Relaxed crystal structures

Gd3MgO (Pm-3m), relaxed in r2SCAN:
{"group": "Pm-3m", "cell": {"a": 4.89}, "sites": [["Gd", "3c", 0, 0.5, 0.5], ["Mg", "1a", 0, 0, 0], ["O", "1b", 0.5, 0.5, 0.5]]}
